Relaxed structures from a DFT study of thiophene adsorbed on α-quartz SiO2(0001) with 9.7 geminal silanols per nm²

They can include metastable forms and reference structures, such as a clean host or a free molecule. Learned potentials proposed many of the starting structures, and made any amorphous part.

A slab (C4H32O84SSi35), relaxed in r2SCAN+rVV10 with the first 56 atoms held:
156
Lattice="12.8783 0 0 -6.4392 11.153 0 0 0 30" pbc="T T F"
O 4.898 0.035 5
H 0.004 0.703 5.009
O 0.299 1.628 5
H 8.283 2.296 5.009
O 8.578 3.221 5
H 3.683 3.89 5.009
O 3.978 4.815 5
H -0.916 5.483 5.009
O -0.621 6.408 5
H 7.363 7.076 5.009
O 7.658 8.001 5
H 2.764 8.669 5.009
O 3.058 9.595 5
H -1.836 10.263 5.009
H 6.634 0.006 5.192
H 2.035 1.599 5.192
H 10.314 3.192 5.192
H 5.714 4.786 5.192
H 1.115 6.379 5.192
H -3.485 7.972 5.192
H 4.794 9.565 5.192
O 7.541 0.274 5.441
O 2.942 1.867 5.441
O -1.658 3.46 5.441
O 6.621 5.053 5.441
O 2.022 6.647 5.441
O -2.578 8.24 5.441
O 5.701 9.833 5.441
Si 4.106 0.968 6.098
Si -0.493 2.562 6.098
Si 7.786 4.155 6.098
Si 3.187 5.748 6.098
Si -1.413 7.341 6.098
Si 6.866 8.935 6.098
Si 2.267 10.528 6.098
O 9.677 0.513 6.697
O 5.077 2.107 6.697
O 0.478 3.7 6.697
O 8.757 5.293 6.697
O 4.157 6.887 6.697
O -0.442 8.48 6.697
O -5.042 10.073 6.697
O -0.869 1.538 7.291
O 7.41 3.131 7.291
O 2.81 4.724 7.291
O -1.789 6.317 7.291
O 6.49 7.911 7.291
O 1.891 9.504 7.291
O -2.709 11.097 7.291
Si 10.744 0.739 7.89
Si 6.144 2.333 7.89
Si 1.545 3.926 7.89
Si -3.054 5.519 7.89
Si 5.224 7.113 7.89
Si 0.625 8.706 7.89
Si -3.974 10.299 7.89
O 6.618 0.912 8.483
O 2.02 2.506 8.484
O 10.298 4.101 8.488
O 5.697 5.694 8.486
O 1.096 7.284 8.481
O -3.503 8.879 8.486
O 4.779 10.473 8.487
O 10.066 1.575 9.095
O 5.466 3.167 9.095
O 0.867 4.759 9.097
O 9.144 6.356 9.095
O 4.546 7.949 9.095
O -0.055 9.539 9.095
O -4.651 11.134 9.096
Si 1.749 1.476 9.699
Si 10.029 3.068 9.701
Si 5.427 4.661 9.699
Si 0.827 6.255 9.696
Si -3.772 7.849 9.701
Si 4.508 9.443 9.701
Si -0.097 11.034 9.695
O 4.888 0.09 10.364
O 0.297 1.688 10.371
O 8.575 3.275 10.375
O 3.973 4.868 10.371
O -0.624 6.461 10.374
O 7.659 8.064 10.386
O 3.056 9.654 10.377
O 7.479 0.114 10.82
O 2.889 1.713 10.82
O -1.708 3.305 10.821
O 6.569 4.896 10.82
O 1.972 6.498 10.811
O -2.627 8.085 10.818
O 5.649 9.678 10.822
Si 4.189 1.029 11.481
Si -0.412 2.619 11.488
Si 7.868 4.216 11.485
Si 3.269 5.816 11.476
Si -1.33 7.403 11.483
Si 6.947 9.003 11.496
Si 2.343 10.594 11.483
O 9.837 0.55 11.986
O 5.264 2.12 11.981
O 0.655 3.714 12.003
O 8.938 5.311 11.988
O 4.343 6.907 11.977
O -0.259 8.497 11.988
O -4.871 10.101 12.011
O 3.75 0.193 12.792
O -0.863 1.776 12.789
O 7.42 3.386 12.798
O 2.816 4.996 12.793
O -1.778 6.574 12.797
O 6.496 8.166 12.804
O 1.9 9.761 12.798
Si 10.767 0.874 13.277
Si 6.17 2.478 13.279
Si 1.583 4.071 13.283
Si -3.026 5.663 13.28
Si 5.249 7.252 13.278
Si 0.651 8.854 13.281
Si -3.942 10.454 13.293
O 6.909 1.23 13.994
O 2.362 2.831 13.969
O -2.278 4.413 13.983
O 5.99 5.999 13.984
O 1.392 7.602 13.992
O -3.205 9.193 13.993
O 5.046 10.753 13.96
H 4.628 9.889 14.144
H 6.498 0.362 14.18
H 1.947 1.985 14.236
H 10.196 3.549 14.193
H 5.58 5.13 14.17
H 0.983 6.735 14.181
H -3.616 8.326 14.178
O 1.619 0.217 14.319
H 8.897 1.58 14.286
O 9.854 1.76 14.311
H 4.283 3.178 14.259
O 5.239 3.372 14.284
H -0.291 4.754 14.299
O 0.663 4.953 14.314
H 7.974 6.361 14.28
O 8.928 6.555 14.294
H 3.359 7.936 14.27
O 4.313 8.132 14.293
H -1.228 9.552 14.281
O -0.274 9.746 14.293
H 0.673 0.018 14.411
S -0.447 2.485 16.387
H 11.335 0.341 16.757
C 12.253 0.874 16.941
H 1.703 3.51 16.895
C 1.14 2.599 17.019
C 0.5 0.447 17.588
C 1.514 1.437 17.633
H -5.84 10.611 18.015
H 2.481 1.296 18.096

A slab (C4H32O84SSi35), relaxed in r2SCAN+rVV10 with the first 56 atoms held:
156
Lattice="12.8783 0 0 -6.4392 11.153 0 0 0 30" pbc="T T F"
O 4.898 0.035 5
H 0.004 0.703 5.009
O 0.299 1.628 5
H 8.283 2.296 5.009
O 8.578 3.221 5
H 3.683 3.89 5.009
O 3.978 4.815 5
H -0.916 5.483 5.009
O -0.621 6.408 5
H 7.363 7.076 5.009
O 7.658 8.001 5
H 2.764 8.669 5.009
O 3.058 9.595 5
H -1.836 10.263 5.009
H 6.634 0.006 5.192
H 2.035 1.599 5.192
H 10.314 3.192 5.192
H 5.714 4.786 5.192
H 1.115 6.379 5.192
H -3.485 7.972 5.192
H 4.794 9.565 5.192
O 7.541 0.274 5.441
O 2.942 1.867 5.441
O -1.658 3.46 5.441
O 6.621 5.053 5.441
O 2.022 6.647 5.441
O -2.578 8.24 5.441
O 5.701 9.833 5.441
Si 4.106 0.968 6.098
Si -0.493 2.562 6.098
Si 7.786 4.155 6.098
Si 3.187 5.748 6.098
Si -1.413 7.341 6.098
Si 6.866 8.935 6.098
Si 2.267 10.528 6.098
O 9.677 0.513 6.697
O 5.077 2.107 6.697
O 0.478 3.7 6.697
O 8.757 5.293 6.697
O 4.157 6.887 6.697
O -0.442 8.48 6.697
O -5.042 10.073 6.697
O -0.869 1.538 7.291
O 7.41 3.131 7.291
O 2.81 4.724 7.291
O -1.789 6.317 7.291
O 6.49 7.911 7.291
O 1.891 9.504 7.291
O -2.709 11.097 7.291
Si 10.744 0.739 7.89
Si 6.144 2.333 7.89
Si 1.545 3.926 7.89
Si -3.054 5.519 7.89
Si 5.224 7.113 7.89
Si 0.625 8.706 7.89
Si -3.974 10.299 7.89
O 6.615 0.912 8.482
O 2.018 2.508 8.488
O 10.297 4.099 8.485
O 5.695 5.693 8.487
O 1.1 7.286 8.483
O -3.501 8.879 8.485
O 4.781 10.472 8.481
O 10.066 1.573 9.096
O 5.466 3.166 9.096
O 0.865 4.763 9.095
O 9.147 6.355 9.096
O 4.541 7.946 9.093
O -0.053 9.54 9.097
O -4.653 11.135 9.094
Si 1.748 1.475 9.701
Si 10.026 3.068 9.699
Si 5.424 4.66 9.699
Si 0.829 6.258 9.699
Si -3.772 7.849 9.699
Si 4.501 9.441 9.693
Si -0.096 11.035 9.697
O 4.89 0.088 10.37
O 0.296 1.685 10.377
O 8.573 3.277 10.373
O 3.972 4.864 10.376
O -0.62 6.477 10.378
O 7.651 8.059 10.37
O 3.045 9.655 10.358
O 7.484 0.124 10.818
O 2.89 1.71 10.822
O -1.711 3.305 10.82
O 6.566 4.897 10.819
O 1.973 6.492 10.817
O -2.633 8.088 10.822
O 5.636 9.672 10.819
Si 4.186 1.023 11.487
Si -0.413 2.623 11.487
Si 7.865 4.217 11.483
Si 3.267 5.807 11.486
Si -1.334 7.411 11.491
Si 6.941 9 11.478
Si 2.347 10.595 11.473
O 9.859 0.534 11.976
O 5.258 2.114 11.994
O 0.654 3.719 11.997
O 8.93 5.315 11.989
O 4.344 6.897 11.987
O -0.276 8.512 12.008
O -4.879 10.109 11.973
O 3.735 0.189 12.796
O -0.863 1.791 12.798
O 7.418 3.385 12.795
O 2.817 4.979 12.8
O -1.783 6.567 12.792
O 6.503 8.168 12.795
O 1.908 9.762 12.786
Si 10.765 0.883 13.276
Si 6.172 2.477 13.284
Si 1.571 4.069 13.287
Si -3.026 5.656 13.28
Si 5.256 7.257 13.278
Si 0.667 8.851 13.283
Si -3.961 10.441 13.27
O 1.426 7.582 13.942
O 6.916 1.234 14.003
O 2.318 2.817 13.99
O -2.285 4.396 13.97
O 6 6.009 13.992
O -3.255 9.172 13.971
O 5.064 10.783 13.984
H -3.665 8.299 14.129
H 6.517 0.361 14.195
H 1.911 1.946 14.173
H 10.178 3.533 14.17
H 5.591 5.14 14.176
H 0.992 6.741 14.18
H 4.654 9.915 14.172
H 0.609 0.002 14.277
O 1.564 0.194 14.285
H 8.883 1.579 14.277
O 9.838 1.773 14.288
H 4.292 3.183 14.275
O 5.247 3.377 14.29
H -0.307 4.776 14.284
O 0.651 4.953 14.313
H 7.968 6.339 14.278
O 8.922 6.536 14.304
H 3.37 7.954 14.26
O 4.325 8.146 14.29
O -0.205 9.758 14.325
H -1.127 9.498 14.481
S -1.297 6.878 16.433
H -3.152 8.44 16.689
C -2.105 8.312 16.908
H 1.064 6.791 17.024
C 0.187 7.415 17.095
C -1.256 9.167 17.555
C 0.061 8.651 17.662
H -1.565 10.129 17.94
H 0.88 9.174 18.137

A slab (C4H32O84SSi35), relaxed in r2SCAN+rVV10 with the first 56 atoms held:
156
Lattice="12.8783 0 0 -6.4392 11.153 0 0 0 30" pbc="T T F"
O 4.898 0.035 5
H 0.004 0.703 5.009
O 0.299 1.628 5
H 8.283 2.296 5.009
O 8.578 3.221 5
H 3.683 3.89 5.009
O 3.978 4.815 5
H -0.916 5.483 5.009
O -0.621 6.408 5
H 7.363 7.076 5.009
O 7.658 8.001 5
H 2.764 8.669 5.009
O 3.058 9.595 5
H -1.836 10.263 5.009
H 6.634 0.006 5.192
H 2.035 1.599 5.192
H 10.314 3.192 5.192
H 5.714 4.786 5.192
H 1.115 6.379 5.192
H -3.485 7.972 5.192
H 4.794 9.565 5.192
O 7.541 0.274 5.441
O 2.942 1.867 5.441
O -1.658 3.46 5.441
O 6.621 5.053 5.441
O 2.022 6.647 5.441
O -2.578 8.24 5.441
O 5.701 9.833 5.441
Si 4.106 0.968 6.098
Si -0.493 2.562 6.098
Si 7.786 4.155 6.098
Si 3.187 5.748 6.098
Si -1.413 7.341 6.098
Si 6.866 8.935 6.098
Si 2.267 10.528 6.098
O 9.677 0.513 6.697
O 5.077 2.107 6.697
O 0.478 3.7 6.697
O 8.757 5.293 6.697
O 4.157 6.887 6.697
O -0.442 8.48 6.697
O -5.042 10.073 6.697
O -0.869 1.538 7.291
O 7.41 3.131 7.291
O 2.81 4.724 7.291
O -1.789 6.317 7.291
O 6.49 7.911 7.291
O 1.891 9.504 7.291
O -2.709 11.097 7.291
Si 10.744 0.739 7.89
Si 6.144 2.333 7.89
Si 1.545 3.926 7.89
Si -3.054 5.519 7.89
Si 5.224 7.113 7.89
Si 0.625 8.706 7.89
Si -3.974 10.299 7.89
O 6.616 0.913 8.486
O 2.016 2.506 8.486
O 10.298 4.1 8.486
O 5.699 5.692 8.481
O 1.096 7.285 8.483
O -3.501 8.88 8.487
O 4.777 10.472 8.486
O 10.066 1.575 9.095
O 5.463 3.167 9.094
O 0.868 4.761 9.096
O 9.146 6.355 9.095
O 4.547 7.947 9.096
O -0.053 9.54 9.096
O -4.654 11.135 9.095
Si 1.748 1.476 9.701
Si 10.028 3.069 9.701
Si 5.425 4.662 9.694
Si 0.826 6.255 9.698
Si -3.77 7.848 9.701
Si 4.508 9.441 9.7
Si -0.092 11.035 9.699
O 4.896 0.087 10.378
O 0.3 1.688 10.385
O 8.576 3.279 10.376
O 3.971 4.875 10.364
O -0.626 6.461 10.374
O 7.657 8.057 10.378
O 3.055 9.646 10.375
O 7.491 0.119 10.817
O 2.894 1.712 10.816
O -1.708 3.306 10.821
O 6.564 4.896 10.817
O 1.969 6.497 10.817
O -2.627 8.085 10.819
O 5.651 9.679 10.819
Si 4.189 1.031 11.486
Si -0.411 2.629 11.494
Si 7.865 4.222 11.482
Si 3.27 5.816 11.476
Si -1.331 7.399 11.487
Si 6.949 8.999 11.486
Si 2.349 10.589 11.483
O 9.861 0.529 11.985
O 5.262 2.125 11.988
O 0.653 3.728 12.003
O 8.925 5.328 11.981
O 4.341 6.911 11.979
O -0.259 8.492 11.993
O -4.861 10.095 11.992
O 3.741 0.202 12.8
O -0.865 1.796 12.803
O 7.42 3.394 12.798
O 2.829 4.985 12.789
O -1.783 6.569 12.798
O 6.498 8.171 12.8
O 1.899 9.764 12.798
Si 10.765 0.887 13.283
Si 6.171 2.485 13.281
Si 1.586 4.076 13.283
Si -3.036 5.666 13.277
Si 5.246 7.265 13.278
Si 0.652 8.855 13.284
Si -3.943 10.441 13.284
O 6.915 1.235 13.992
O 2.342 2.811 13.952
O -2.321 4.403 13.981
O 5.982 6.014 13.993
O 1.396 7.611 14.003
O -3.192 9.19 13.982
O 5.064 10.791 14.001
H 6.506 0.366 14.177
H 1.903 1.98 14.212
H 10.145 3.535 14.158
H 5.573 5.146 14.18
H 0.996 6.738 14.19
H -3.601 8.322 14.174
H 4.657 9.917 14.173
O 1.574 0.164 14.314
H 8.872 1.571 14.265
O 9.826 1.768 14.294
H 4.289 3.183 14.272
O 5.244 3.377 14.292
O 0.7 4.985 14.311
H 7.972 6.379 14.284
O 8.926 6.571 14.29
H 3.366 7.966 14.279
O 4.32 8.165 14.283
H -1.229 9.559 14.273
O -0.275 9.755 14.289
H -5.822 11.143 14.279
H -0.224 4.722 14.456
H 12.091 1.163 16.137
C -0.375 2.071 16.559
H 10.679 3.317 16.656
H 1.738 1.492 16.809
C -1.139 3.23 16.846
C 0.942 2.212 16.907
C -0.387 4.228 17.404
S 1.245 3.753 17.58
H -0.705 5.208 17.723
